Relaxed surfaces of O3La2 (R-3m)

Miller indices refer to the conventional cell with roughly a = 3.9 Å, c = 148.5 Å. A slab's termination, or an adsorbate's site, needn't be the most stable one. Unless it was free, the lattice is the bulk crystal's, which may come from another functional.

A (0001) slab (16 La and 24 O atoms), relaxed in r2SCAN with the first 32 atoms held:
40
Lattice="3.9157 0 0 -1.9579 3.3911 0 0 0 63.172" pbc="T T F"
O 1.958 1.13 12.131
O 0 0 13.922
La 1.958 1.13 14.59
O 0 2.261 16.108
La 0 0 17.626
O 1.958 1.13 18.294
O 0 0 20.086
La 1.958 1.13 20.754
O 0 2.261 22.272
La 0 0 23.79
O 1.958 1.13 24.459
O 0 0 26.249
La 1.958 1.13 26.918
O 0 2.261 28.428
La 0 0 29.964
O 1.958 1.13 30.56
O 0 2.261 32.498
La 1.958 1.13 33.168
O 0 0 34.681
La 0 2.261 36.195
O 1.958 1.13 36.863
O 0 2.261 38.655
La 1.958 1.13 39.323
O 0 0 40.842
La 0 2.261 42.361
O 1.958 1.13 43.029
O 0 2.261 44.821
La 1.958 1.13 45.49
O 0 0 47.008
La 0 2.261 48.527
O 1.958 1.13 49.195
O 0 2.261 50.988
O 0 0 7.811
La 1.958 1.13 8.43
O 0 2.261 9.957
La 0 0 11.463
La 1.958 1.13 51.656
O 0 0 53.163
La 0 2.261 54.689
O 1.958 1.13 55.308

A (01-12) slab (64 La and 96 O atoms), relaxed in r2SCAN with the first 72 atoms held:
160
Lattice="3.9157 0 0 0 49.5216 0 0 0 30.0343" pbc="T T F"
O 1.958 37.745 12.237
La 0 13.637 12.267
O 0 17.348 12.437
La 1.958 41.438 12.406
La 0 19.804 12.549
O 1.958 43.896 12.518
O 0 23.505 12.718
La 1.958 47.598 12.687
O 1.958 0.534 12.8
La 0 25.962 12.83
La 1.958 4.236 12.969
O 0 29.663 12.999
O 1.958 6.694 13.081
La 0 32.12 13.112
La 1.958 10.385 13.25
O 0 35.758 13.278
O 1.958 12.99 13.369
La 0 38.363 13.397
La 1.958 16.628 13.535
O 1.958 19.085 13.647
O 0 42.054 13.566
La 0 44.512 13.678
La 1.958 22.785 13.817
O 0 48.214 13.847
O 1.958 25.243 13.929
La 0 1.15 13.959
O 0 4.852 14.129
La 1.958 28.943 14.098
La 0 7.31 14.241
O 1.958 31.4 14.21
O 0 11.002 14.41
La 1.958 35.111 14.38
O 0 15.068 14.595
O 1.958 39.823 14.595
O 0 21.218 14.876
O 1.958 45.977 14.876
O 1.958 2.615 15.158
O 0 27.375 15.158
O 1.958 8.77 15.439
O 0 33.524 15.439
O 0 37.591 15.625
La 1.958 13.482 15.654
O 1.958 17.193 15.824
La 0 41.283 15.793
La 1.958 19.65 15.936
O 0 43.741 15.906
O 1.958 23.35 16.105
La 0 47.443 16.075
O 0 0.379 16.187
La 1.958 25.807 16.218
La 0 4.081 16.356
O 1.958 29.508 16.387
O 0 6.539 16.469
La 1.958 31.965 16.499
La 0 10.23 16.637
O 1.958 35.603 16.665
O 0 12.835 16.756
La 1.958 38.208 16.784
La 0 16.473 16.923
O 0 18.93 17.035
O 1.958 41.899 16.953
La 1.958 44.357 17.065
La 0 22.631 17.204
O 1.958 48.059 17.235
La 1.958 0.995 17.347
O 0 25.088 17.316
O 1.958 4.697 17.516
La 0 28.788 17.486
La 1.958 7.155 17.628
O 0 31.245 17.598
O 1.958 10.847 17.797
La 0 34.956 17.767
O 1.958 40.215 8.404
O 0 14.897 8.516
O 0 21.423 8.698
O 1.958 46.465 8.675
O 1.958 17.66 8.999
La 0 41.474 9
La 1.958 13.996 9.086
O 0 43.878 9.081
O 0 2.018 9.229
La 1.958 20.115 9.186
La 1.958 26.349 9.222
La 0 47.349 9.289
O 1.958 28.772 9.449
O 0 7.787 9.611
La 0 4.176 9.706
La 0 10.237 9.698
O 1.958 24.183 9.701
O 1.958 34.645 9.691
O 0 37.301 9.772
La 1.958 32.476 9.946
La 0 17.013 9.959
La 1.958 38.573 9.966
O 0 12.465 10.142
La 1.958 44.439 10.105
O 0 19.253 10.345
La 0 22.973 10.329
O 0 26.448 10.27
O 1.958 42.169 10.269
O 1.958 48.708 10.348
La 1.958 1.293 10.523
O 1.958 4.984 10.519
O 0 31.548 10.627
O 1.958 10.064 10.678
La 0 28.914 10.787
La 1.958 7.573 10.944
La 0 35.455 10.883
O 1.958 14.905 11.189
O 0 40.035 11.222
O 1.958 21.383 11.402
O 0 46.4 11.488
O 0 2.985 11.797
O 1.958 27.549 12.099
O 1.958 33.426 12.146
O 0 8.887 12.312
O 0 39.706 17.723
O 1.958 15.167 17.888
O 1.958 21.044 17.936
O 0 45.607 18.237
O 0 2.193 18.547
O 1.958 27.21 18.632
O 0 8.558 18.812
O 1.958 33.687 18.845
La 1.958 41.02 19.091
La 0 13.138 19.151
La 0 19.678 19.247
O 0 17.045 19.407
O 1.958 38.529 19.357
O 1.958 43.608 19.515
La 1.958 47.299 19.511
La 0 25.62 19.706
O 0 29.339 19.689
O 1.958 49.407 19.687
O 1.958 6.424 19.765
O 0 22.144 19.765
La 1.958 4.154 19.929
O 0 36.127 19.892
La 1.958 10.02 20.069
La 1.958 16.116 20.088
La 0 31.58 20.076
O 0 11.291 20.262
O 1.958 13.948 20.344
O 1.958 24.409 20.333
La 0 38.355 20.337
La 0 44.417 20.328
O 0 40.805 20.424
O 1.958 19.821 20.585
La 0 1.244 20.745
La 1.958 22.244 20.813
La 1.958 28.478 20.848
O 0 46.575 20.806
La 1.958 34.596 20.948
O 0 4.714 20.953
La 0 7.119 21.035
O 1.958 30.933 21.036
O 0 27.169 21.337
O 1.958 2.127 21.359
O 0 33.696 21.518
O 1.958 8.378 21.63

A (01-12) slab (64 La and 96 O atoms), relaxed in r2SCAN with the first 62 atoms held:
160
Lattice="3.9157 0 0 0 49.5216 0 0 0 28.909" pbc="T T F"
La 1.958 19.959 11.986
La 0 47.752 12.125
O 0 0.689 12.237
O 1.958 23.659 12.155
La 1.958 26.117 12.267
La 0 4.39 12.406
O 1.958 29.817 12.437
O 0 6.849 12.518
La 1.958 32.275 12.549
La 0 10.54 12.687
O 1.958 35.913 12.715
O 0 13.144 12.806
La 1.958 38.517 12.834
La 0 16.783 12.972
O 1.958 42.209 13.003
O 0 19.24 13.085
La 1.958 44.667 13.115
La 0 22.94 13.254
O 1.958 48.368 13.284
La 1.958 1.305 13.397
O 0 25.398 13.366
La 0 29.098 13.535
O 1.958 5.006 13.566
O 0 31.555 13.648
La 1.958 7.465 13.678
O 1.958 11.157 13.847
La 0 35.266 13.817
O 1.958 15.223 14.033
O 0 39.978 14.032
O 1.958 21.372 14.314
O 0 46.132 14.314
O 0 2.77 14.595
O 1.958 27.53 14.595
O 0 8.924 14.876
O 1.958 33.679 14.876
La 0 13.637 15.092
O 1.958 37.745 15.062
La 1.958 41.438 15.231
O 0 17.348 15.261
O 1.958 43.896 15.343
La 0 19.804 15.374
O 0 23.505 15.543
La 1.958 47.598 15.512
O 1.958 0.534 15.625
La 0 25.962 15.655
La 1.958 4.236 15.794
O 0 29.663 15.824
O 1.958 6.694 15.906
La 0 32.12 15.936
La 1.958 10.385 16.075
O 0 35.758 16.103
O 1.958 12.99 16.194
La 0 38.363 16.222
La 1.958 16.628 16.36
O 0 42.054 16.39
O 1.958 19.085 16.472
La 0 44.512 16.503
La 1.958 22.785 16.641
O 0 48.214 16.672
La 0 1.15 16.784
O 1.958 25.243 16.754
La 1.958 28.943 16.923
O 1.958 12.835 8.069
O 1.958 39.377 8.088
O 0 3.147 8.431
O 1.958 27.603 8.416
O 0 17.722 8.468
O 0 22.498 8.499
O 1.958 45.309 8.486
La 1.958 47.721 8.492
La 0 13.678 8.643
La 1.958 41.6 8.562
La 0 20.229 8.708
O 1.958 33.823 8.725
O 0 9.581 8.754
La 0 26.609 8.925
La 1.958 4.409 9.037
O 0 30.184 9.023
O 1.958 6.862 9.072
O 1.958 0.312 9.169
La 1.958 10.513 9.221
La 0 32.534 9.162
La 0 38.644 9.26
O 0 42.471 9.291
O 0 36.465 9.442
La 1.958 17.064 9.5
O 0 47.523 9.541
O 1.958 19.527 9.592
La 1.958 23.062 9.83
La 0 44.997 9.794
La 0 1.452 9.906
O 1.958 25.219 9.853
La 1.958 29.471 9.98
La 0 7.435 10.075
O 0 5.158 10.269
O 0 12.224 10.319
La 1.958 35.39 10.287
O 1.958 31.745 10.389
O 0 15.275 10.49
O 1.958 40.538 10.58
O 0 21.323 11.018
O 1.958 2.933 11.134
O 0 27.455 11.171
O 1.958 46.221 11.279
O 1.958 9.559 11.449
O 0 33.862 11.577
O 0 38.348 11.609
La 1.958 13.681 11.806
O 1.958 17.49 11.751
La 0 41.599 11.831
O 0 43.951 11.879
O 0 4.951 17.029
La 0 7.303 17.078
La 1.958 35.222 17.103
O 1.958 31.412 17.158
O 0 10.555 17.3
O 0 15.04 17.332
O 1.958 39.344 17.46
O 1.958 2.681 17.63
O 0 21.448 17.737
O 1.958 45.969 17.775
O 0 27.58 17.891
O 1.958 8.364 18.329
O 0 33.628 18.419
O 1.958 17.158 18.52
La 1.958 13.512 18.622
O 0 36.678 18.59
O 0 43.744 18.64
La 0 41.468 18.834
La 1.958 19.432 18.929
La 0 47.451 19.003
La 0 3.905 19.115
O 1.958 23.684 19.056
La 1.958 25.841 19.079
O 1.958 29.376 19.317
O 0 1.38 19.368
La 1.958 31.838 19.409
O 0 12.437 19.467
O 0 6.431 19.618
La 0 10.258 19.649
La 0 16.368 19.747
La 1.958 38.389 19.688
O 1.958 48.591 19.74
O 1.958 42.04 19.837
O 0 18.718 19.886
La 1.958 44.493 19.872
La 0 22.294 19.984
O 1.958 15.08 20.184
La 0 28.673 20.201
O 0 39.321 20.155
La 1.958 7.303 20.347
La 0 35.224 20.266
La 1.958 1.182 20.417
O 1.958 3.594 20.423
O 0 26.404 20.41
O 0 31.18 20.441
O 1.958 21.299 20.493
O 0 45.756 20.478
O 1.958 9.526 20.821
O 1.958 36.068 20.84

A (01-15) slab (64 La and 96 O atoms), relaxed in r2SCAN with the first 60 atoms held:
160
Lattice="3.9157 0 0 1.9579 49.7918 0 0 0 29.1952" pbc="T T F"
O 1.958 11.61 12.184
O 3.916 22.145 12.25
O 1.958 32.342 12.277
O 3.916 3.44 12.388
La 3.916 24.589 12.529
La 1.958 15.229 12.597
O 3.916 44.804 12.563
La 3.916 5.884 12.667
O 1.958 36.386 12.739
O 1.958 17.673 12.877
O 3.916 28.27 12.949
O 3.916 9.557 13.087
La 3.916 30.714 13.229
La 1.958 40.058 13.159
O 1.958 1.139 13.263
La 1.958 21.353 13.297
O 1.958 42.503 13.438
O 3.916 13.601 13.549
O 1.958 23.797 13.576
O 3.916 34.332 13.642
La 3.916 36.923 13.938
La 1.958 46.184 13.858
O 1.958 7.259 13.962
La 1.958 27.477 13.997
O 1.958 48.629 14.138
O 3.916 19.717 14.248
O 1.958 29.921 14.276
O 3.916 40.594 14.357
La 1.958 11.946 14.498
La 3.916 2.519 14.558
La 3.916 43.039 14.637
La 1.958 33.612 14.698
O 3.916 4.964 14.838
O 1.958 15.637 14.919
O 3.916 25.841 14.947
O 3.916 46.72 15.057
La 1.958 18.08 15.199
O 1.958 38.298 15.233
La 3.916 8.635 15.257
La 3.916 49.165 15.337
O 3.916 11.225 15.553
O 1.958 21.76 15.619
O 3.916 31.957 15.646
O 1.958 3.055 15.757
La 1.958 24.204 15.898
O 1.958 44.419 15.932
La 1.958 5.499 16.037
La 3.916 14.844 15.967
O 3.916 36.001 16.108
O 3.916 17.288 16.246
O 1.958 27.885 16.319
O 1.958 9.172 16.456
La 3.916 39.673 16.528
O 3.916 0.754 16.632
La 1.958 30.329 16.598
La 3.916 20.968 16.666
O 3.916 42.118 16.807
O 1.958 13.216 16.918
O 3.916 23.412 16.945
O 1.958 33.947 17.011
O 3.916 35.002 7.178
O 3.916 1.134 7.402
La 3.916 3.349 7.571
La 1.958 34.346 7.897
O 1.958 8.185 7.989
O 3.916 5.55 8.056
La 1.958 0.016 8.222
O 1.958 16.525 8.274
La 3.916 9.06 8.514
La 1.958 18.909 8.611
O 1.958 21.242 8.564
O 3.916 47.812 8.578
O 1.958 3.408 8.825
O 3.916 26.354 8.833
O 1.958 38.965 8.998
La 1.958 6.104 9.23
La 3.916 15.702 9.233
La 1.958 25.243 9.248
O 3.916 32.747 9.33
O 3.916 18.26 9.49
O 1.958 28.941 9.607
La 3.916 40.349 9.608
La 3.916 21.662 9.916
O 1.958 45.139 9.874
La 1.958 31.205 9.972
O 3.916 42.526 9.984
O 3.916 23.872 10.08
O 3.916 10.489 10.207
O 1.958 35.055 10.159
La 3.916 46.251 10.246
O 1.958 14.043 10.33
O 3.916 7.596 10.403
O 1.958 0.572 10.528
La 3.916 28.07 10.471
La 1.958 37.484 10.623
O 3.916 30.414 10.991
O 1.958 19.978 11.053
O 1.958 40.701 11.065
La 1.958 43.239 11.101
La 3.916 12.507 11.183
La 1.958 2.81 11.319
La 3.916 34.092 11.29
O 1.958 5.294 11.435
O 3.916 16.078 11.492
O 1.958 26.047 11.495
O 3.916 38.396 11.698
O 1.958 47.415 11.661
La 1.958 9.248 11.829
La 3.916 18.509 11.918
La 1.958 49.522 11.974
La 3.916 45.827 17.221
La 3.916 27.049 17.277
La 1.958 36.309 17.367
O 3.916 7.162 17.497
O 3.916 47.934 17.534
O 1.958 19.51 17.7
O 3.916 29.479 17.703
O 1.958 40.263 17.76
La 3.916 11.466 17.905
La 1.958 42.748 17.876
La 3.916 33.05 18.012
La 1.958 2.318 18.095
O 1.958 4.857 18.13
O 1.958 25.579 18.142
O 3.916 15.144 18.204
La 1.958 8.074 18.572
La 3.916 17.488 18.724
O 1.958 44.985 18.667
O 3.916 37.962 18.792
O 1.958 31.514 18.865
La 1.958 49.098 18.949
O 1.958 10.502 19.036
O 3.916 35.069 18.989
O 3.916 21.685 19.115
O 3.916 3.032 19.211
La 1.958 14.352 19.224
O 1.958 0.419 19.322
La 3.916 23.895 19.279
La 3.916 5.208 19.587
O 1.958 16.617 19.588
O 3.916 27.298 19.705
O 3.916 12.81 19.865
La 1.958 20.314 19.947
La 3.916 29.856 19.962
La 1.958 39.454 19.965
O 1.958 6.592 20.197
O 3.916 19.204 20.362
O 1.958 42.149 20.37
O 1.958 24.316 20.631
La 1.958 26.649 20.584
O 1.958 47.538 20.617
La 3.916 36.497 20.681
O 1.958 29.032 20.921
La 1.958 45.542 20.973
O 3.916 40.008 21.14
O 1.958 37.373 21.206
La 1.958 11.211 21.299
La 3.916 42.208 21.624
O 3.916 44.423 21.793
O 3.916 10.555 22.017

A (1 0 -1 19) slab (64 La and 96 O atoms), relaxed in r2SCAN with the first 75 atoms held:
160
Lattice="3.9157 0 0 -1.9579 53.9309 0 0 0 29.8576" pbc="T T F"
O 1.958 45.496 12.097
O 0 25.311 12.234
La 1.958 39.562 12.208
O 1.958 27.767 12.4
La 1.958 16.05 12.557
O 0 30.223 12.566
O 0 41.4 12.642
O 1.958 10.031 12.706
La 0 12.806 12.734
O 0 52.502 12.752
O 1.958 32.315 12.89
La 0 46.559 12.868
O 0 34.764 13.059
La 1.958 43.239 13.077
La 0 23.055 13.213
O 1.958 37.17 13.247
O 1.958 48.402 13.3
O 0 5.578 13.407
La 1.958 19.82 13.385
La 1.958 53.565 13.523
La 0 50.245 13.732
O 0 44.302 13.848
La 1.958 30.06 13.869
O 1.958 1.478 13.955
O 1.958 12.709 14.008
La 0 26.825 14.041
La 1.958 6.641 14.178
O 0 15.116 14.195
La 0 3.321 14.387
O 1.958 17.564 14.365
La 0 37.074 14.521
O 1.958 39.848 14.549
O 1.958 51.308 14.503
O 0 8.479 14.612
O 0 19.657 14.688
La 1.958 33.829 14.697
O 1.958 22.113 14.855
La 1.958 10.318 15.046
O 0 24.568 15.021
O 1.958 4.384 15.158
O 0 46.846 15.207
O 1.958 26.662 15.344
La 0 40.912 15.319
O 0 29.117 15.511
La 0 17.401 15.668
O 1.958 31.573 15.677
O 0 11.382 15.816
La 1.958 14.156 15.844
O 1.958 42.751 15.753
O 1.958 53.853 15.863
O 0 33.666 16
La 1.958 47.909 15.978
O 1.958 36.114 16.17
La 0 44.589 16.187
La 1.958 24.405 16.324
O 0 38.521 16.357
O 0 49.752 16.41
O 1.958 6.928 16.518
La 0 21.17 16.496
La 1.958 0.985 16.633
La 1.958 51.596 16.842
La 0 31.41 16.98
O 1.958 45.652 16.958
O 0 2.828 17.065
O 0 14.06 17.118
La 1.958 28.175 17.152
La 0 7.991 17.288
O 1.958 16.466 17.306
La 1.958 4.671 17.498
O 0 18.915 17.475
La 1.958 38.424 17.632
O 0 52.659 17.613
O 1.958 9.83 17.723
O 0 41.198 17.659
O 1.958 21.007 17.799
La 0 24.94 8.028
O 1.958 37.619 8.186
O 0 22.71 8.596
La 1.958 31.643 8.738
O 1.958 24.556 8.929
La 0 38.153 9.046
O 0 44.108 9.037
O 1.958 19.837 9.29
O 1.958 29.412 9.355
O 0 26.537 9.606
La 1.958 11.086 9.715
La 1.958 22.127 9.704
O 0 31.263 9.672
La 1.958 45.069 9.75
O 1.958 51.087 9.707
O 1.958 40.428 9.776
O 0 9.988 10.038
La 0 41.828 10.023
La 0 18.97 10.248
O 1.958 33.285 10.244
O 0 36.071 10.188
O 1.958 4.11 10.354
O 0 47.31 10.41
La 0 52.092 10.42
La 0 28.89 10.527
La 1.958 48.851 10.661
O 1.958 43.043 10.82
O 0 0.315 11.033
La 0 5.145 11.074
O 1.958 12.517 11.102
La 1.958 25.702 11.056
La 1.958 35.689 11.247
La 1.958 1.918 11.313
O 0 38.66 11.418
O 0 50 11.449
O 1.958 18.116 11.565
O 1.958 7.166 11.712
O 0 14.946 11.656
La 0 32.595 11.678
O 0 20.627 11.823
O 1.958 23.208 11.825
O 0 3.04 12.099
La 0 8.75 12.069
O 0 23.64 17.713
La 0 35.156 17.804
La 0 11.749 18.087
La 1.958 42.491 18.244
O 0 5.766 18.31
O 1.958 25.761 18.262
O 0 27.76 18.334
O 1.958 48.217 18.297
O 1.958 31.011 18.512
La 1.958 18.815 18.652
O 0 44.024 18.702
O 1.958 1.276 18.945
O 1.958 12.794 18.88
O 0 33.018 18.854
La 0 15.686 18.985
La 0 49.306 19.041
O 1.958 34.955 19.076
La 0 25.398 19.236
O 0 38.267 19.204
La 1.958 46.086 19.287
O 1.958 50.99 19.374
O 0 8.274 19.605
La 0 2.333 19.708
La 1.958 32.705 19.841
La 0 53.024 19.927
O 1.958 4.061 20.022
O 0 20.027 20.023
O 0 47.118 20.006
La 1.958 21.967 20.145
O 1.958 40.896 20.113
O 1.958 16.928 20.153
La 1.958 9.301 20.324
La 0 39.922 20.516
O 0 0.155 20.643
La 0 6.072 20.597
O 0 23.147 20.595
O 0 11.088 20.694
O 0 14.161 20.8
La 1.958 12.945 21.04
O 1.958 7.152 21.297
La 0 18.902 21.843
O 1.958 19.914 22.192

A (01-18) slab (64 La and 96 O atoms), relaxed in r2SCAN with the first 56 atoms held:
160
Lattice="3.9157 0 0 0 50.2897 0 0 0 28.9949" pbc="T T F"
O 0 20.894 12.275
O 0 46.037 12.275
La 0 9.769 12.54
La 1.958 28.654 12.545
La 1.958 41.262 12.551
O 1.958 4.168 12.665
O 1.958 16.778 12.672
O 0 35.517 12.65
O 0 12.334 13.009
O 1.958 31.073 12.987
O 1.958 43.683 12.994
La 1.958 6.588 13.108
La 1.958 19.197 13.114
La 0 38.082 13.119
O 0 1.813 13.384
O 0 26.957 13.384
La 0 15.916 13.664
La 1.958 34.727 13.655
La 1.958 47.328 13.66
O 1.958 10.224 13.772
O 1.958 22.841 13.78
O 0 41.716 13.783
O 0 18.336 14.106
O 1.958 49.748 14.103
La 1.958 25.261 14.223
La 0 44.137 14.226
O 0 7.873 14.492
O 1.958 14.229 14.504
O 0 33.012 14.491
O 1.958 39.367 14.503
La 1.958 3.104 14.769
La 0 21.98 14.772
O 1.958 28.905 14.889
O 0 47.782 14.892
O 1.958 5.524 15.211
O 0 24.4 15.215
O 0 37.016 15.223
La 0 12.514 15.34
La 1.958 31.324 15.331
La 0 50.203 15.335
O 1.958 20.284 15.611
O 1.958 45.427 15.611
La 1.958 9.159 15.876
La 0 28.044 15.881
La 0 40.652 15.887
O 0 3.558 16.001
O 0 16.168 16.008
O 1.958 34.907 15.986
O 1.958 11.724 16.345
O 0 30.463 16.323
O 0 43.073 16.33
La 0 5.978 16.444
La 0 18.587 16.45
La 1.958 37.472 16.455
O 1.958 1.203 16.72
O 1.958 26.347 16.72
O 1.958 2.135 7.467
La 1.958 4.371 7.842
La 0 23.228 8.212
La 0 1.109 8.288
O 0 9.194 8.547
O 1.958 15.268 8.477
O 0 25.305 8.499
O 1.958 30.264 8.546
O 0 49.318 8.469
O 1.958 6.42 8.637
La 1.958 32.635 8.617
O 1.958 21.888 8.731
O 0 39.434 8.691
La 0 13.974 8.789
La 0 41.766 8.901
O 0 4.063 9.045
O 1.958 34.941 9.033
La 1.958 10.298 9.304
O 1.958 12.631 9.306
La 0 29.072 9.268
O 0 17.799 9.424
O 0 32.607 9.645
O 1.958 46.546 9.593
La 0 7.239 9.675
La 0 19.954 9.796
La 1.958 38.912 9.891
O 1.958 41.378 9.951
O 0 43.698 9.96
La 0 47.773 10.039
La 1.958 16.735 10.184
O 1.958 27.648 10.285
O 0 23.328 10.446
La 0 35.111 10.421
O 0 1.364 10.658
O 0 11.065 10.705
La 0 25.805 10.744
O 1.958 19.33 10.758
La 1.958 44.724 10.836
O 0 14.72 11.006
O 1.958 8.478 11.14
O 0 29.635 11.423
La 0 3.68 11.511
La 1.958 22.558 11.486
O 1.958 33.584 11.526
O 1.958 48.694 11.535
O 0 39.87 11.566
O 1.958 37.483 11.665
O 0 6.074 11.841
La 1.958 12.921 11.842
O 1.958 24.947 11.845
La 1.958 0.534 12.006
La 0 32.001 12.106
La 1.958 15.24 16.889
La 0 46.707 16.989
O 0 22.294 17.15
La 0 34.32 17.153
O 1.958 41.167 17.154
O 0 9.757 17.33
O 1.958 7.371 17.429
O 0 13.657 17.469
La 0 24.682 17.509
La 1.958 43.561 17.484
O 0 48.837 17.46
O 1.958 17.605 17.572
O 0 38.763 17.855
O 1.958 32.521 17.989
La 0 2.516 18.158
O 0 27.911 18.237
La 1.958 21.436 18.251
O 1.958 36.176 18.29
O 1.958 45.876 18.336
O 1.958 23.913 18.549
La 1.958 12.129 18.573
O 0 19.592 18.71
La 0 30.506 18.811
O 1.958 3.543 19.035
O 0 5.863 19.044
La 1.958 49.757 18.956
La 0 8.329 19.104
La 1.958 27.286 19.199
O 1.958 14.634 19.349
La 1.958 40.002 19.32
O 0 0.695 19.402
O 1.958 29.442 19.571
La 1.958 18.169 19.727
O 0 34.61 19.688
La 0 36.943 19.691
O 0 12.3 19.962
O 1.958 43.178 19.95
La 1.958 5.475 20.094
La 1.958 33.266 20.205
O 1.958 7.806 20.304
O 0 25.353 20.264
La 0 14.606 20.378
O 0 16.976 20.449
O 1.958 38.047 20.448
O 0 40.821 20.358
O 1.958 21.936 20.496
O 0 31.973 20.518
O 1.958 48.212 20.526
La 1.958 46.132 20.706
La 1.958 24.013 20.783
La 0 42.87 21.153
O 0 45.106 21.528

A (1 0 -1 16) slab (64 La and 96 O atoms), relaxed in r2SCAN with the first 90 atoms held:
160
Lattice="3.9157 0 0 0 52.6724 0 0 0 31.5638" pbc="T T F"
O 0 11.776 12.254
O 0 31.414 12.296
O 0 44.618 12.283
O 1.958 7.517 12.608
O 1.958 14.167 12.584
O 1.958 33.848 12.61
O 1.958 40.498 12.586
O 0 3.397 12.911
O 0 16.601 12.898
O 0 36.239 12.939
La 0 9.327 13.15
La 1.958 25.865 13.122
La 0 29.104 13.141
La 0 42.307 13.128
La 1.958 45.634 13.115
O 1.958 18.671 13.344
O 1.958 51.573 13.351
O 0 21.113 13.655
O 0 47.448 13.656
O 1.958 10.344 13.982
O 1.958 23.554 13.966
O 1.958 43.322 13.96
La 0 13.112 14.173
La 1.958 16.361 14.189
La 0 32.818 14.19
La 1.958 36.067 14.206
La 1.958 49.262 14.196
La 0 52.589 14.183
O 0 5.857 14.419
O 0 25.625 14.413
O 0 38.835 14.397
O 1.958 1.731 14.723
O 1.958 28.066 14.724
O 0 30.508 15.035
O 0 50.278 15.028
La 1.958 20.075 15.238
La 1.958 39.852 15.229
La 0 3.546 15.263
La 1.958 6.872 15.251
La 0 23.315 15.257
O 1.958 12.94 15.439
O 1.958 32.578 15.481
O 1.958 45.782 15.468
O 0 8.682 15.793
O 0 15.331 15.769
O 0 35.012 15.795
O 0 41.662 15.771
O 1.958 4.561 16.096
O 1.958 17.765 16.083
O 1.958 37.403 16.124
La 1.958 10.492 16.335
La 0 27.029 16.306
La 1.958 30.268 16.326
La 1.958 43.471 16.313
La 0 46.798 16.3
O 0 0.065 16.536
O 0 19.836 16.529
O 1.958 22.277 16.84
O 1.958 48.612 16.841
O 0 44.487 17.145
O 0 11.508 17.167
O 0 24.719 17.151
La 1.958 1.081 17.368
La 1.958 14.276 17.358
La 0 17.525 17.374
La 1.958 33.983 17.375
La 0 37.232 17.391
La 0 50.427 17.381
O 1.958 7.021 17.603
O 1.958 26.789 17.598
O 1.958 40 17.582
O 0 2.896 17.908
O 0 29.231 17.909
O 1.958 31.672 18.219
O 1.958 51.443 18.213
La 1.958 4.71 18.448
La 0 8.037 18.436
La 0 21.24 18.423
La 1.958 24.479 18.442
La 0 41.016 18.414
O 0 14.105 18.624
O 0 33.743 18.666
O 0 46.947 18.653
O 1.958 9.846 18.978
O 1.958 16.496 18.954
O 1.958 36.176 18.98
O 1.958 42.826 18.956
O 0 5.726 19.281
O 0 18.93 19.267
O 0 38.568 19.309
La 0 30.195 7.775
O 1.958 29.334 8.279
O 0 26.847 8.957
La 1.958 37.597 8.991
O 0 36.529 9.089
O 1.958 43.413 9.178
O 0 31.466 9.383
O 0 39.568 9.576
La 0 24.627 9.677
La 0 44.412 9.946
O 1.958 34.058 9.953
La 1.958 41.17 10.024
La 1.958 27.624 10.099
O 0 50.333 10.242
O 1.958 25.106 10.671
O 1.958 46.432 10.658
O 0 42.219 10.832
O 0 22.766 10.906
La 0 34.792 10.885
O 1.958 19.933 11.046
La 1.958 31.675 10.957
La 0 48.093 11.049
La 1.958 51.343 11.016
O 1.958 37.665 11.205
O 1.958 4.569 11.255
La 1.958 12.658 11.257
O 0 0.68 11.702
O 1.958 29.349 11.675
O 0 27.026 11.866
O 1.958 49.123 11.883
La 0 5.592 12.038
La 0 18.885 12.041
La 1.958 22.045 12.017
La 0 38.583 12.047
La 1.958 2.356 12.092
La 0 11.761 19.517
La 1.958 28.298 19.546
La 0 31.459 19.522
La 0 44.752 19.526
La 1.958 47.988 19.472
O 1.958 1.22 19.68
O 0 23.317 19.698
O 1.958 20.995 19.888
O 0 49.664 19.861
La 1.958 37.685 20.306
O 1.958 45.775 20.309
O 1.958 12.678 20.359
La 0 2.251 20.515
O 1.958 30.41 20.518
La 1.958 51.673 20.548
La 1.958 18.668 20.607
O 0 8.124 20.732
La 0 15.551 20.679
O 0 27.578 20.658
O 1.958 3.912 20.906
O 1.958 25.237 20.893
O 0 0.011 21.322
La 1.958 9.173 21.539
La 1.958 22.72 21.464
La 0 5.932 21.618
O 1.958 16.285 21.611
La 0 25.716 21.887
O 0 10.776 21.987
O 0 18.878 22.181
O 1.958 6.93 22.385
O 0 13.814 22.475
La 1.958 12.747 22.573
O 0 23.497 22.607
O 1.958 21.01 23.284
La 0 20.148 23.789
